Relaxed structures from a DFT study of Nb on W's site in free-standing monolayer WS2 (2H) under 4% biaxial tension

They can include metastable forms and reference structures, such as a clean host or a free molecule. Learned potentials proposed many of the starting structures, and made any amorphous part.

A slab (NbS72W35, charge +2, net moment 1 μB), relaxed in r2SCAN+rVV10:
108
Lattice="19.7807 0 0 -9.8903 17.1306 0 0 0 19" pbc="T T F"
S 3.296 1.903 7.988
S 6.595 1.903 7.982
S 9.891 1.906 7.982
S 13.187 1.903 7.981
S 16.487 1.903 7.987
S 0.001 1.976 7.979
S -1.653 4.792 7.98
S 1.654 4.792 7.981
S 4.945 4.76 7.982
S 8.242 4.759 7.983
S 11.54 4.759 7.983
S 14.836 4.76 7.981
S -3.298 7.622 7.98
S 0.001 7.629 7.979
S 3.3 7.622 7.98
S 6.596 7.613 7.983
S 9.891 7.614 7.983
S 13.186 7.613 7.982
S -4.938 10.463 7.98
S -1.646 10.47 7.981
S 1.647 10.47 7.981
S 4.94 10.463 7.979
S 8.241 10.468 7.982
S 11.541 10.468 7.982
S -6.567 13.303 7.98
S -3.283 13.317 7.979
S 0 13.322 7.98
S 3.284 13.316 7.978
S 6.568 13.303 7.98
S 9.891 13.325 7.987
S -8.179 16.143 7.979
S 8.181 16.143 7.979
S -4.914 16.167 7.98
S -1.64 16.177 7.979
S 1.64 16.177 7.979
S 4.914 16.167 7.98
Nb 0.001 0 9.498
W 9.891 0.001 9.5
W -1.651 2.893 9.499
W 1.652 2.892 9.499
W 4.945 2.855 9.5
W 8.243 2.856 9.501
W 11.54 2.856 9.5
W 14.837 2.855 9.5
W -3.302 5.725 9.5
W 0.001 5.734 9.5
W 3.303 5.725 9.5
W 6.595 5.71 9.501
W 9.891 5.71 9.501
W 13.187 5.71 9.5
W -4.946 8.565 9.5
W -1.649 8.571 9.5
W 1.65 8.571 9.5
W 4.947 8.565 9.501
W 8.243 8.565 9.501
W 11.539 8.565 9.5
W -6.583 11.408 9.5
W -3.292 11.417 9.5
W 0 11.421 9.5
W 3.293 11.417 9.5
W 6.584 11.408 9.5
W 9.891 11.421 9.5
W -8.211 14.254 9.499
W -4.925 14.264 9.5
W -1.642 14.274 9.5
W 1.644 14.274 9.5
W 4.926 14.264 9.499
W 8.212 14.255 9.499
W -6.56 17.115 9.499
W -3.281 17.128 9.5
W 3.282 17.128 9.499
W 6.561 17.115 9.499
S 3.295 1.902 11.012
S 6.595 1.902 11.019
S 9.891 1.905 11.018
S 13.187 1.902 11.018
S 16.487 1.902 11.011
S 0 1.975 11.018
S -1.653 4.791 11.019
S 1.654 4.791 11.019
S 4.945 4.76 11.019
S 8.242 4.758 11.018
S 11.54 4.758 11.018
S 14.837 4.759 11.018
S -3.298 7.622 11.021
S 0.001 7.628 11.022
S 3.299 7.622 11.021
S 6.596 7.613 11.019
S 9.891 7.614 11.018
S 13.186 7.613 11.018
S -4.939 10.463 11.021
S -1.646 10.47 11.02
S 1.647 10.47 11.02
S 4.94 10.463 11.021
S 8.241 10.469 11.018
S 11.54 10.469 11.018
S -6.567 13.304 11.019
S -3.284 13.317 11.021
S 0.001 13.322 11.02
S 3.285 13.317 11.021
S 6.568 13.304 11.019
S 9.891 13.326 11.011
S -8.179 16.143 11.019
S 8.181 16.144 11.018
S -4.914 16.167 11.019
S -1.64 16.177 11.021
S 1.641 16.177 11.02
S 4.915 16.167 11.019

A slab (NbS72W35, charge +1), relaxed in r2SCAN+rVV10:
108
Lattice="19.7807 0 0 -9.8903 17.1306 0 0 0 19" pbc="T T F"
S 3.298 1.904 7.988
S 6.598 1.903 7.979
S 9.892 1.904 7.976
S 13.186 1.904 7.978
S 16.486 1.904 7.987
S 0.002 1.963 7.974
S -1.652 4.784 7.981
S 1.655 4.783 7.982
S 4.947 4.762 7.98
S 8.244 4.759 7.977
S 11.539 4.759 7.976
S 14.836 4.762 7.978
S -3.296 7.623 7.975
S 0.001 7.626 7.975
S 3.298 7.623 7.976
S 6.594 7.614 7.977
S 9.891 7.613 7.977
S 13.188 7.614 7.976
S -4.936 10.464 7.974
S -1.644 10.47 7.974
S 1.647 10.47 7.974
S 4.939 10.464 7.975
S 8.241 10.467 7.98
S 11.542 10.466 7.979
S -6.573 13.307 7.98
S -3.284 13.317 7.974
S 0.002 13.32 7.973
S 3.287 13.317 7.974
S 6.576 13.307 7.981
S 9.892 13.324 7.987
S -8.189 16.15 7.974
S -4.92 16.171 7.98
S -1.639 16.175 7.974
S 1.642 16.175 7.974
S 4.923 16.171 7.98
S 8.193 16.15 7.974
Nb 0.002 0 9.503
W -1.649 2.883 9.499
W 1.653 2.883 9.5
W 4.947 2.855 9.499
W 8.245 2.856 9.496
W 11.539 2.855 9.495
W 14.838 2.855 9.497
W -3.3 5.726 9.497
W 0.001 5.731 9.498
W 3.302 5.725 9.498
W 6.596 5.712 9.497
W 9.892 5.711 9.496
W 13.188 5.712 9.496
W -4.942 8.567 9.496
W -1.647 8.573 9.496
W 1.649 8.573 9.497
W 4.944 8.567 9.497
W 8.243 8.564 9.497
W 11.54 8.564 9.496
W -6.581 11.409 9.497
W -3.289 11.417 9.495
W 0.001 11.42 9.495
W 3.292 11.417 9.496
W 6.584 11.409 9.498
W 9.892 11.421 9.498
W -8.217 14.26 9.499
W -4.926 14.265 9.497
W -1.64 14.271 9.495
W 1.644 14.271 9.495
W 4.929 14.266 9.497
W 8.221 14.26 9.499
W -6.566 17.118 9.5
W -3.28 17.127 9.497
W 0.002 17.128 9.495
W 3.283 17.127 9.496
W 6.57 17.119 9.499
S 3.3 1.904 11.011
S 6.6 1.903 11.015
S 9.892 1.903 11.015
S 13.185 1.903 11.014
S 16.484 1.904 11.01
S 0.001 1.964 11.027
S -1.653 4.785 11.015
S 1.655 4.785 11.016
S 4.948 4.762 11.016
S 8.244 4.759 11.016
S 11.54 4.759 11.015
S 14.835 4.762 11.014
S -3.296 7.624 11.018
S 0.001 7.628 11.019
S 3.298 7.624 11.019
S 6.595 7.614 11.017
S 9.892 7.613 11.016
S 13.189 7.614 11.016
S -4.935 10.464 11.017
S -1.644 10.471 11.017
S 1.647 10.471 11.018
S 4.938 10.464 11.018
S 8.241 10.466 11.015
S 11.543 10.466 11.015
S -6.571 13.306 11.015
S -3.283 13.317 11.017
S 0.002 13.32 11.017
S 3.286 13.317 11.018
S 6.574 13.306 11.015
S 9.892 13.322 11.011
S -8.187 16.148 11.027
S 8.191 16.149 11.026
S -4.918 16.17 11.015
S -1.638 16.174 11.017
S 1.642 16.174 11.017
S 4.921 16.171 11.014

A slab (NbS72W35, charge +1, net moment 2 μB), relaxed in r2SCAN+rVV10:
108
Lattice="19.7807 0 0 -9.8903 17.1306 0 0 0 19" pbc="T T F"
S 3.295 1.902 7.987
S 6.594 1.902 7.982
S 9.89 1.905 7.982
S 13.187 1.902 7.98
S 16.487 1.902 7.986
S 0.001 1.975 7.977
S -1.652 4.79 7.979
S 1.654 4.789 7.98
S 4.945 4.759 7.983
S 8.242 4.758 7.983
S 11.539 4.758 7.983
S 14.837 4.759 7.981
S -3.298 7.621 7.98
S 0.001 7.626 7.979
S 3.299 7.62 7.98
S 6.595 7.612 7.983
S 9.891 7.614 7.983
S 13.186 7.612 7.982
S -4.939 10.463 7.979
S -1.647 10.469 7.981
S 1.647 10.469 7.981
S 4.94 10.462 7.979
S 8.241 10.468 7.981
S 11.54 10.468 7.981
S -6.568 13.304 7.979
S -3.285 13.317 7.979
S 0 13.322 7.98
S 3.285 13.316 7.978
S 6.57 13.303 7.979
S 9.891 13.326 7.986
S -8.179 16.142 7.977
S 8.181 16.143 7.976
S -4.915 16.167 7.98
S -1.641 16.177 7.979
S 1.641 16.176 7.978
S 4.916 16.167 7.978
Nb 0.001 -0.001 9.5
W 9.891 0.001 9.501
W -1.651 2.891 9.5
W 1.652 2.89 9.501
W 4.945 2.854 9.502
W 8.242 2.855 9.502
W 11.54 2.856 9.501
W 14.837 2.854 9.5
W -3.302 5.724 9.501
W 0 5.731 9.502
W 3.302 5.723 9.502
W 6.594 5.709 9.502
W 9.891 5.71 9.502
W 13.187 5.709 9.501
W -4.946 8.564 9.501
W -1.649 8.57 9.502
W 1.65 8.57 9.502
W 4.946 8.564 9.502
W 8.243 8.565 9.502
W 11.538 8.565 9.502
W -6.584 11.409 9.501
W -3.293 11.416 9.501
W 0 11.42 9.501
W 3.293 11.416 9.501
W 6.585 11.409 9.501
W 9.891 11.421 9.501
W -8.212 14.254 9.5
W -4.926 14.264 9.501
W -1.643 14.273 9.501
W 1.644 14.274 9.5
W 4.927 14.264 9.5
W 8.213 14.255 9.5
W -6.56 17.115 9.501
W -3.282 17.128 9.502
W 3.283 17.128 9.5
W 6.561 17.115 9.499
S 3.295 1.901 11.016
S 6.594 1.902 11.022
S 9.891 1.904 11.02
S 13.188 1.902 11.02
S 16.487 1.901 11.014
S 0 1.974 11.024
S -1.653 4.789 11.023
S 1.653 4.789 11.024
S 4.945 4.759 11.022
S 8.242 4.758 11.021
S 11.54 4.758 11.02
S 14.837 4.758 11.021
S -3.299 7.62 11.023
S 0 7.626 11.024
S 3.299 7.621 11.024
S 6.595 7.613 11.021
S 9.891 7.614 11.021
S 13.186 7.612 11.021
S -4.939 10.463 11.023
S -1.647 10.469 11.022
S 1.647 10.47 11.022
S 4.94 10.463 11.023
S 8.241 10.469 11.021
S 11.54 10.469 11.021
S -6.569 13.304 11.023
S -3.285 13.317 11.023
S 0.001 13.322 11.022
S 3.286 13.317 11.023
S 6.569 13.305 11.022
S 9.891 13.326 11.015
S -8.18 16.142 11.024
S 8.18 16.143 11.023
S -4.916 16.167 11.023
S -1.64 16.176 11.023
S 1.642 16.177 11.022
S 4.916 16.167 11.021

A slab (NbS72W35, net moment 1 μB), relaxed in r2SCAN+rVV10:
108
Lattice="19.7807 0 0 -9.8903 17.1306 0 0 0 19" pbc="T T F"
S 3.298 1.904 7.986
S 6.597 1.903 7.979
S 9.891 1.903 7.976
S 13.186 1.903 7.977
S 16.485 1.904 7.984
S 0.002 1.962 7.969
S -1.652 4.782 7.979
S 1.654 4.782 7.98
S 4.947 4.761 7.979
S 8.243 4.759 7.977
S 11.539 4.759 7.976
S 14.836 4.761 7.977
S -3.296 7.622 7.975
S 0.001 7.625 7.975
S 3.298 7.622 7.976
S 6.594 7.614 7.977
S 9.891 7.613 7.977
S 13.188 7.614 7.976
S -4.937 10.464 7.975
S -1.645 10.47 7.974
S 1.647 10.47 7.974
S 4.939 10.464 7.975
S 8.241 10.467 7.979
S 11.541 10.467 7.979
S -6.575 13.308 7.979
S -3.286 13.318 7.975
S 0.001 13.32 7.973
S 3.288 13.318 7.974
S 6.577 13.308 7.978
S 9.892 13.323 7.985
S -8.189 16.149 7.97
S 8.193 16.15 7.969
S -4.922 16.171 7.979
S -1.641 16.175 7.975
S 1.642 16.175 7.973
S 4.924 16.171 7.977
Nb 0.002 0 9.501
W -1.65 2.882 9.499
W 1.653 2.882 9.5
W 4.946 2.855 9.5
W 8.244 2.855 9.498
W 11.539 2.855 9.496
W 14.837 2.855 9.497
W -3.3 5.724 9.497
W 0.001 5.729 9.499
W 3.301 5.724 9.499
W 6.595 5.711 9.499
W 9.891 5.71 9.498
W 13.187 5.711 9.497
W -4.942 8.567 9.497
W -1.647 8.572 9.497
W 1.648 8.572 9.498
W 4.944 8.567 9.498
W 8.242 8.564 9.498
W 11.54 8.564 9.498
W -6.582 11.41 9.498
W -3.29 11.417 9.497
W 0.001 11.42 9.497
W 3.292 11.417 9.497
W 6.584 11.41 9.498
W 9.891 11.42 9.499
W -8.219 14.26 9.5
W -4.928 14.266 9.499
W -1.642 14.271 9.497
W 1.644 14.272 9.496
W 4.93 14.267 9.497
W 8.222 14.259 9.499
W -6.568 17.119 9.5
W -3.282 17.126 9.499
W 0.001 17.128 9.497
W 3.284 17.127 9.496
W 6.57 17.12 9.498
S 3.299 1.904 11.014
S 6.598 1.903 11.018
S 9.892 1.903 11.018
S 13.185 1.903 11.016
S 16.484 1.903 11.012
S 0 1.963 11.03
S -1.653 4.783 11.018
S 1.654 4.783 11.019
S 4.947 4.762 11.019
S 8.244 4.759 11.019
S 11.539 4.758 11.018
S 14.835 4.761 11.017
S -3.296 7.622 11.02
S 0 7.626 11.021
S 3.297 7.623 11.021
S 6.594 7.614 11.019
S 9.891 7.613 11.019
S 13.188 7.613 11.018
S -4.937 10.464 11.02
S -1.645 10.47 11.02
S 1.646 10.471 11.02
S 4.938 10.465 11.02
S 8.24 10.466 11.018
S 11.542 10.466 11.018
S -6.574 13.307 11.019
S -3.285 13.317 11.02
S 0.001 13.321 11.02
S 3.287 13.318 11.019
S 6.576 13.308 11.017
S 9.891 13.323 11.014
S -8.188 16.148 11.031
S 8.191 16.149 11.03
S -4.92 16.17 11.019
S -1.639 16.174 11.02
S 1.642 16.175 11.019
S 4.922 16.171 11.016

A slab (NbS72W35, charge +1), relaxed in HSE06:
108
Lattice="19.7116 0 0 -9.8558 17.0708 0 0 0 19" pbc="T T F"
S 3.285 1.896 8.003
S 6.571 1.897 7.987
S 9.855 1.898 7.977
S 13.139 1.897 7.98
S 16.429 1.897 7.996
S 0.002 1.955 7.993
S 4.928 4.743 7.989
S 8.212 4.742 7.981
S 11.498 4.743 7.977
S 14.784 4.745 7.983
S -1.646 4.767 7.99
S 1.648 4.766 7.994
S -3.285 7.595 7.978
S 0.001 7.598 7.98
S 3.286 7.594 7.982
S 6.57 7.586 7.982
S 9.855 7.587 7.98
S 13.141 7.588 7.978
S -4.921 10.427 7.978
S -1.64 10.432 7.974
S 1.641 10.432 7.975
S 4.921 10.426 7.978
S 8.212 10.43 7.985
S 11.5 10.431 7.985
S -6.551 13.261 7.991
S -3.275 13.271 7.977
S 0 13.273 7.972
S 3.275 13.27 7.975
S 6.553 13.26 7.987
S 9.857 13.278 7.999
S -8.161 16.094 7.992
S -4.905 16.114 7.991
S -1.636 16.119 7.976
S 1.635 16.118 7.973
S 4.905 16.114 7.984
S 8.166 16.094 7.989
Nb 0.001 -0.001 9.512
W 4.928 2.845 9.505
W 8.215 2.845 9.495
W 11.497 2.845 9.492
W 14.784 2.845 9.497
W -1.645 2.875 9.506
W 1.646 2.874 9.51
W -3.29 5.706 9.498
W 0 5.712 9.503
W 3.29 5.706 9.503
W 6.572 5.691 9.498
W 9.856 5.69 9.494
W 13.14 5.692 9.493
W -4.926 8.537 9.494
W -1.642 8.543 9.494
W 1.642 8.543 9.496
W 4.926 8.537 9.497
W 8.213 8.534 9.496
W 11.499 8.534 9.495
W -6.559 11.368 9.498
W -3.278 11.377 9.493
W 0 11.38 9.49
W 3.278 11.377 9.493
W 6.559 11.368 9.497
W 9.856 11.381 9.501
W -8.188 14.208 9.507
W -4.908 14.215 9.5
W -1.635 14.221 9.492
W 1.636 14.221 9.49
W 4.909 14.215 9.495
W 8.189 14.208 9.504
W -6.542 17.058 9.509
W -3.268 17.067 9.499
W 0 17.068 9.491
W 3.269 17.067 9.492
W 6.544 17.058 9.502
S 3.289 1.898 11.015
S 6.579 1.896 11.013
S 9.858 1.896 11.007
S 13.135 1.896 11.006
S 16.422 1.898 11.007
S -0.002 1.958 11.028
S 4.932 4.747 11.015
S 8.216 4.742 11.011
S 11.498 4.742 11.008
S 14.78 4.747 11.009
S -1.65 4.773 11.014
S 1.648 4.773 11.017
S -3.286 7.599 11.012
S -0.001 7.605 11.014
S 3.286 7.6 11.015
S 6.571 7.588 11.012
S 9.856 7.585 11.01
S 13.141 7.586 11.009
S -4.917 10.425 11.011
S -1.638 10.435 11.009
S 1.639 10.436 11.01
S 4.918 10.427 11.012
S 8.21 10.427 11.011
S 11.502 10.426 11.011
S -6.546 13.256 11.014
S -3.269 13.268 11.011
S 0.001 13.273 11.007
S 3.271 13.27 11.009
S 6.546 13.258 11.01
S 9.855 13.273 11.01
S -8.159 16.091 11.028
S -4.896 16.111 11.015
S -1.63 16.116 11.01
S 1.633 16.117 11.007
S 4.898 16.113 11.008
S 8.159 16.091 11.024

A slab (NbS72W35, net moment 1 μB), relaxed in HSE06:
108
Lattice="19.7116 0 0 -9.8558 17.0708 0 0 0 19" pbc="T T F"
S 3.287 1.897 7.996
S 6.573 1.897 7.987
S 9.855 1.898 7.98
S 13.138 1.897 7.979
S 16.428 1.898 7.988
S 0.002 1.957 7.981
S 4.929 4.744 7.988
S 8.213 4.742 7.983
S 11.497 4.743 7.979
S 14.783 4.746 7.981
S -1.646 4.768 7.985
S 1.648 4.767 7.988
S -3.286 7.596 7.979
S 0.001 7.599 7.98
S 3.286 7.594 7.982
S 6.571 7.586 7.983
S 9.855 7.586 7.982
S 13.141 7.588 7.981
S -4.921 10.427 7.98
S -1.64 10.433 7.978
S 1.64 10.432 7.977
S 4.921 10.426 7.978
S 8.212 10.429 7.983
S 11.501 10.43 7.984
S -6.55 13.261 7.987
S -3.275 13.271 7.98
S -0.001 13.274 7.976
S 3.274 13.27 7.975
S 6.552 13.259 7.981
S 9.857 13.276 7.992
S -8.159 16.093 7.982
S -4.903 16.114 7.988
S -1.636 16.119 7.979
S 1.634 16.119 7.975
S 4.904 16.114 7.979
S 8.164 16.093 7.977
Nb 0.001 0 9.502
W 4.929 2.845 9.504
W 8.215 2.846 9.499
W 11.497 2.846 9.495
W 14.784 2.845 9.495
W -1.646 2.875 9.5
W 1.646 2.874 9.504
W -3.29 5.705 9.497
W 0 5.711 9.501
W 3.29 5.705 9.503
W 6.572 5.691 9.501
W 9.856 5.69 9.498
W 13.14 5.691 9.496
W -4.926 8.536 9.497
W -1.642 8.542 9.498
W 1.642 8.543 9.498
W 4.926 8.536 9.499
W 8.213 8.534 9.499
W 11.499 8.534 9.498
W -6.559 11.369 9.5
W -3.279 11.377 9.498
W 0 11.38 9.496
W 3.279 11.377 9.495
W 6.56 11.369 9.497
W 9.856 11.38 9.499
W -8.189 14.207 9.502
W -4.91 14.215 9.501
W -1.636 14.222 9.497
W 1.637 14.222 9.493
W 4.91 14.216 9.494
W 8.19 14.208 9.498
W -6.543 17.059 9.505
W -3.269 17.067 9.501
W 0 17.069 9.495
W 3.27 17.067 9.493
W 6.543 17.059 9.496
S 3.287 1.898 11.014
S 6.577 1.896 11.017
S 9.858 1.896 11.013
S 13.138 1.896 11.009
S 16.424 1.897 11.005
S -0.002 1.957 11.024
S 4.93 4.746 11.018
S 8.216 4.742 11.016
S 11.499 4.741 11.013
S 14.782 4.744 11.011
S -1.649 4.769 11.014
S 1.647 4.77 11.017
S -3.286 7.596 11.016
S 0 7.602 11.018
S 3.286 7.598 11.019
S 6.571 7.588 11.016
S 9.856 7.586 11.015
S 13.141 7.586 11.014
S -4.919 10.426 11.017
S -1.639 10.434 11.016
S 1.64 10.435 11.015
S 4.92 10.428 11.015
S 8.21 10.429 11.014
S 11.501 10.428 11.014
S -6.549 13.258 11.016
S -3.271 13.27 11.017
S 0.002 13.274 11.014
S 3.274 13.271 11.012
S 6.548 13.26 11.011
S 9.854 13.275 11.009
S -8.161 16.091 11.025
S -4.9 16.112 11.017
S -1.632 16.118 11.016
S 1.636 16.118 11.012
S 4.901 16.113 11.008
S 8.159 16.092 11.02

A slab (NbS72W35, charge -1), relaxed in r2SCAN+rVV10:
108
Lattice="19.7807 0 0 -9.8903 17.1306 0 0 0 19" pbc="T T F"
S 3.297 1.902 7.989
S 6.593 1.902 7.984
S 9.889 1.903 7.977
S 13.187 1.903 7.973
S 16.487 1.904 7.978
S 0.003 1.956 7.964
S -1.65 4.774 7.978
S 1.653 4.773 7.982
S 4.944 4.758 7.984
S 8.24 4.758 7.981
S 11.538 4.759 7.977
S 14.837 4.761 7.976
S -3.296 7.619 7.976
S 0 7.619 7.978
S 3.296 7.617 7.979
S 6.592 7.612 7.98
S 9.89 7.613 7.978
S 13.187 7.614 7.978
S -4.94 10.466 7.976
S -1.647 10.469 7.976
S 1.646 10.468 7.974
S 4.94 10.464 7.974
S 8.241 10.467 7.978
S 11.541 10.468 7.979
S -6.581 13.313 7.979
S -3.292 13.32 7.977
S -0.001 13.321 7.973
S 3.291 13.319 7.971
S 6.584 13.312 7.973
S 9.893 13.325 7.98
S -8.192 16.153 7.965
S -4.929 16.174 7.981
S -1.645 16.176 7.976
S 1.643 16.175 7.971
S 4.932 16.174 7.969
S 8.202 16.153 7.959
Nb 0.003 0 9.502
W -1.651 2.875 9.499
W 1.653 2.874 9.505
W 4.945 2.855 9.506
W 8.243 2.854 9.501
W 11.539 2.854 9.496
W 14.837 2.855 9.494
W -3.298 5.72 9.498
W 0 5.722 9.502
W 3.298 5.72 9.504
W 6.593 5.71 9.503
W 9.89 5.71 9.5
W 13.187 5.71 9.497
W -4.943 8.566 9.499
W -1.648 8.569 9.499
W 1.648 8.569 9.5
W 4.943 8.567 9.5
W 8.241 8.565 9.5
W 11.539 8.565 9.499
W -6.585 11.413 9.5
W -3.293 11.418 9.499
W 0 11.42 9.497
W 3.293 11.418 9.495
W 6.585 11.414 9.496
W 9.89 11.421 9.499
W -8.226 14.261 9.501
W -4.934 14.269 9.502
W -1.644 14.272 9.498
W 1.645 14.272 9.493
W 4.936 14.27 9.492
W 8.228 14.262 9.496
W -6.573 17.123 9.506
W -3.286 17.126 9.503
W 0.001 17.128 9.496
W 3.288 17.126 9.492
W 6.576 17.123 9.493
S 3.296 1.902 11.024
S 6.597 1.902 11.024
S 9.893 1.901 11.019
S 13.188 1.9 11.014
S 16.484 1.901 11.013
S -0.002 1.955 11.041
S -1.653 4.774 11.022
S 1.651 4.775 11.026
S 4.945 4.76 11.025
S 8.243 4.758 11.022
S 11.54 4.757 11.018
S 14.836 4.758 11.017
S -3.297 7.619 11.022
S 0 7.621 11.023
S 3.296 7.621 11.024
S 6.593 7.615 11.022
S 9.89 7.614 11.021
S 13.188 7.613 11.019
S -4.94 10.465 11.022
S -1.646 10.47 11.021
S 1.647 10.471 11.02
S 4.94 10.468 11.02
S 8.24 10.469 11.018
S 11.54 10.468 11.02
S -6.581 13.311 11.023
S -3.289 13.319 11.022
S 0.002 13.321 11.019
S 3.292 13.321 11.016
S 6.581 13.314 11.016
S 9.889 13.324 11.017
S -8.195 16.15 11.041
S -4.928 16.172 11.026
S -1.64 16.174 11.022
S 1.646 16.175 11.016
S 4.931 16.173 11.014
S 8.196 16.152 11.034

A slab (NbS72W35, charge -1), relaxed in HSE06:
108
Lattice="19.7116 0 0 -9.8558 17.0708 0 0 0 19" pbc="T T F"
S 0.002 1.947 7.969
S 3.286 1.897 7.993
S 6.571 1.896 7.988
S 9.855 1.897 7.982
S 13.14 1.897 7.979
S 16.429 1.898 7.984
S 4.928 4.742 7.989
S 8.212 4.742 7.986
S 11.498 4.743 7.982
S 14.785 4.745 7.982
S -1.644 4.757 7.983
S 1.647 4.756 7.987
S -3.284 7.593 7.982
S 0.001 7.592 7.983
S 3.285 7.59 7.984
S 6.57 7.586 7.985
S 9.856 7.587 7.984
S 13.142 7.588 7.983
S -4.923 10.43 7.982
S -1.641 10.432 7.982
S 1.641 10.431 7.98
S 4.923 10.428 7.98
S 8.213 10.43 7.983
S 11.501 10.431 7.984
S -6.559 13.267 7.984
S -3.281 13.274 7.983
S -0.001 13.275 7.979
S 3.28 13.273 7.977
S 6.561 13.266 7.978
S 9.858 13.277 7.986
S -8.168 16.098 7.969
S -4.914 16.119 7.986
S -1.64 16.12 7.982
S 1.637 16.12 7.977
S 4.914 16.118 7.976
S 8.172 16.098 7.964
Nb 0.001 0 9.501
W 4.929 2.845 9.505
W 8.214 2.845 9.502
W 11.498 2.845 9.497
W 14.784 2.845 9.496
W -1.647 2.864 9.5
W 1.648 2.864 9.505
W -3.287 5.7 9.499
W 0 5.701 9.502
W 3.287 5.7 9.504
W 6.571 5.691 9.503
W 9.856 5.69 9.5
W 13.141 5.691 9.498
W -4.926 8.536 9.5
W -1.642 8.539 9.5
W 1.642 8.539 9.501
W 4.926 8.536 9.5
W 8.213 8.535 9.5
W 11.499 8.535 9.5
W -6.562 11.374 9.501
W -3.281 11.378 9.5
W 0 11.38 9.498
W 3.282 11.379 9.496
W 6.563 11.374 9.497
W 9.856 11.38 9.499
W -8.199 14.212 9.501
W -4.918 14.22 9.502
W -1.639 14.223 9.499
W 1.64 14.223 9.495
W 4.918 14.22 9.494
W 8.2 14.212 9.497
W -6.551 17.065 9.505
W -3.275 17.067 9.503
W 0 17.068 9.498
W 3.276 17.067 9.494
W 6.552 17.065 9.495
S -0.002 1.946 11.035
S 3.285 1.896 11.018
S 6.574 1.896 11.019
S 9.858 1.895 11.015
S 13.141 1.895 11.011
S 16.426 1.895 11.009
S 4.929 4.744 11.02
S 8.215 4.742 11.018
S 11.5 4.741 11.015
S 14.784 4.742 11.013
S -1.647 4.756 11.018
S 1.645 4.757 11.021
S -3.285 7.592 11.018
S 0 7.594 11.019
S 3.285 7.594 11.02
S 6.57 7.589 11.017
S 9.856 7.587 11.016
S 13.142 7.587 11.016
S -4.922 10.429 11.018
S -1.64 10.433 11.017
S 1.642 10.434 11.016
S 4.923 10.431 11.016
S 8.211 10.432 11.014
S 11.499 10.431 11.016
S -6.559 13.266 11.019
S -3.278 13.273 11.018
S 0.002 13.276 11.015
S 3.281 13.275 11.012
S 6.558 13.268 11.013
S 9.854 13.277 11.012
S -8.171 16.096 11.036
S -4.912 16.117 11.021
S -1.635 16.119 11.018
S 1.64 16.119 11.013
S 4.913 16.117 11.011
S 8.168 16.097 11.03

A slab (NbS72W35, charge -2, net moment 1 μB), relaxed in r2SCAN+rVV10:
108
Lattice="19.7807 0 0 -9.8903 17.1306 0 0 0 19" pbc="T T F"
S 3.297 1.903 7.987
S 6.593 1.902 7.985
S 9.89 1.903 7.981
S 13.188 1.903 7.979
S 16.487 1.904 7.981
S 0.002 1.956 7.965
S -1.651 4.774 7.98
S 1.652 4.773 7.983
S 4.944 4.758 7.985
S 8.242 4.758 7.983
S 11.538 4.759 7.981
S 14.837 4.759 7.981
S -3.297 7.619 7.98
S 0 7.618 7.981
S 3.297 7.618 7.981
S 6.593 7.613 7.983
S 9.89 7.613 7.982
S 13.187 7.614 7.981
S -4.941 10.465 7.98
S -1.647 10.469 7.98
S 1.646 10.469 7.98
S 4.941 10.464 7.979
S 8.242 10.469 7.982
S 11.54 10.469 7.982
S -6.581 13.313 7.981
S -3.293 13.321 7.981
S 0 13.321 7.978
S 3.292 13.32 7.977
S 6.584 13.313 7.977
S 9.892 13.324 7.983
S -8.195 16.152 7.965
S -4.93 16.174 7.982
S -1.644 16.176 7.979
S 1.643 16.176 7.977
S 4.932 16.174 7.976
S 8.2 16.153 7.961
Nb 0.002 0 9.501
W -1.652 2.874 9.5
W 1.654 2.874 9.503
W 4.944 2.853 9.504
W 8.243 2.855 9.501
W 11.54 2.855 9.498
W 14.839 2.853 9.497
W -3.297 5.719 9.5
W 0 5.72 9.502
W 3.297 5.719 9.503
W 6.593 5.71 9.502
W 9.89 5.71 9.5
W 13.187 5.71 9.499
W -4.944 8.566 9.5
W -1.648 8.569 9.5
W 1.649 8.569 9.501
W 4.943 8.566 9.501
W 8.242 8.566 9.501
W 11.538 8.565 9.5
W -6.585 11.415 9.5
W -3.294 11.418 9.5
W 0 11.42 9.499
W 3.294 11.418 9.498
W 6.586 11.415 9.498
W 9.89 11.423 9.5
W -8.227 14.261 9.501
W -4.936 14.27 9.501
W -1.645 14.273 9.499
W 1.646 14.273 9.497
W 4.937 14.271 9.496
W 8.229 14.261 9.498
W -6.573 17.125 9.503
W -3.288 17.126 9.502
W 0.001 17.128 9.498
W 3.289 17.126 9.496
W 6.576 17.125 9.496
S 3.297 1.902 11.02
S 6.595 1.902 11.02
S 9.892 1.902 11.017
S 13.189 1.901 11.015
S 16.485 1.902 11.014
S 0 1.955 11.038
S -1.652 4.773 11.021
S 1.651 4.773 11.023
S 4.945 4.759 11.021
S 8.243 4.758 11.02
S 11.539 4.758 11.018
S 14.837 4.758 11.016
S -3.297 7.619 11.02
S 0 7.619 11.021
S 3.297 7.62 11.022
S 6.593 7.614 11.019
S 9.89 7.613 11.019
S 13.188 7.613 11.018
S -4.94 10.465 11.02
S -1.646 10.47 11.02
S 1.647 10.47 11.019
S 4.941 10.467 11.019
S 8.241 10.47 11.017
S 11.539 10.469 11.018
S -6.582 13.313 11.021
S -3.291 13.32 11.02
S 0.002 13.322 11.018
S 3.293 13.322 11.016
S 6.582 13.314 11.017
S 9.89 13.325 11.016
S -8.196 16.152 11.039
S -4.929 16.173 11.022
S -1.641 16.176 11.02
S 1.645 16.176 11.017
S 4.931 16.174 11.016
S 8.197 16.152 11.035
